Relaxed point defects in Mn2Fe7 (P-3m1)

Each is one defect in a periodic cell, named by the atoms that it adds and removes. Nearby atoms may have rearranged, and its site needn't be the most stable one. Unless it was free, the lattice is the bulk crystal's, which may come from another functional.

One interstitial S atom (Fe63Mn18S, net moment 232.6 μB), relaxed in r2SCAN with the lattice free:
82
Lattice="6.2065 3.579 -7.5969 0 7.2622 7.6457 6.2065 -3.579 7.5969" pbc="T T T"
Fe 6.211 3.574 -5.036
Fe 4.136 2.405 -3.318
Fe 8.273 2.382 -3.28
Fe 6.219 6.009 -3.281
Fe 6.196 3.599 -2.578
Mn 2.066 1.18 -1.867
Mn 6.207 1.196 -1.74
Mn 10.338 1.196 -1.74
Mn 4.145 4.81 -1.727
Mn 8.273 4.752 -1.673
Mn 6.157 8.46 -1.692
Fe 4.131 2.392 -0.852
Fe 8.273 2.388 -0.785
Fe 6.214 6.033 -0.804
Fe 8.273 0.025 -0.004
Fe 6.197 3.62 -0.001
Fe 8.273 7.213 0.125
Fe 2.066 0.782 0.537
Fe 6.218 1.222 0.806
Fe 10.327 1.222 0.806
Fe 4.139 4.845 0.828
Fe 8.273 4.796 0.855
Fe 6.17 8.42 0.857
Mn 4.249 2.423 1.719
Mn 8.273 2.403 1.75
S 2.066 2.471 1.69
Mn 6.215 6.031 1.75
Fe 4.128 -0.005 2.561
Fe 8.273 0.014 2.577
Fe 6.225 3.627 2.559
Fe 10.321 3.627 2.559
Fe 4.16 7.277 2.567
Fe 8.273 7.187 2.677
Fe 2.066 4.043 3.01
Fe 6.191 1.224 3.304
Fe 10.354 1.224 3.304
Fe 8.273 4.802 3.322
Fe 4.259 4.924 3.342
Fe 6.205 8.454 3.344
Fe 2.066 1.11 3.389
Fe 6.203 -1.174 4.279
Fe 4.12 2.43 4.316
Fe 8.273 2.406 4.3
Fe 6.247 6.049 4.327
Fe 10.298 6.049 4.327
Fe 2.066 6.089 4.321
Fe 4.143 0.02 5.019
Fe 8.273 0.029 5.026
Fe 6.202 3.621 5.012
Fe 10.344 3.621 5.012
Fe 4.17 7.248 5.007
Fe 8.273 7.247 5.113
Fe 2.066 3.625 5.296
Mn 6.194 1.231 5.87
Mn 8.273 4.817 5.858
Mn 4.182 4.881 5.905
Fe 6.208 -1.187 6.744
Fe 8.273 2.434 6.763
Fe 4.125 2.454 6.793
Fe 2.066 6.024 6.814
Fe 6.261 6.048 6.815
Fe 10.284 6.048 6.815
Fe 8.273 0.099 7.493
Fe 4.142 0.041 7.596
Fe 6.207 3.641 7.603
Fe 10.338 3.641 7.603
Fe 4.234 7.197 7.586
Fe 12.312 7.197 7.586
Fe 6.2 1.266 8.425
Fe 8.273 4.919 8.401
Fe 4.169 4.841 8.454
Mn 6.09 -1.156 9.316
Mn 4.124 2.452 9.347
Mn 8.273 2.564 9.296
Mn 2.066 5.936 9.416
Mn 6.198 6.094 9.363
Mn 10.347 6.094 9.362
Fe 6.179 3.698 10.163
Fe 6.08 1.345 10.939
Fe 4.133 4.875 10.941
Fe 8.273 4.88 10.87
Fe 6.169 3.669 12.604
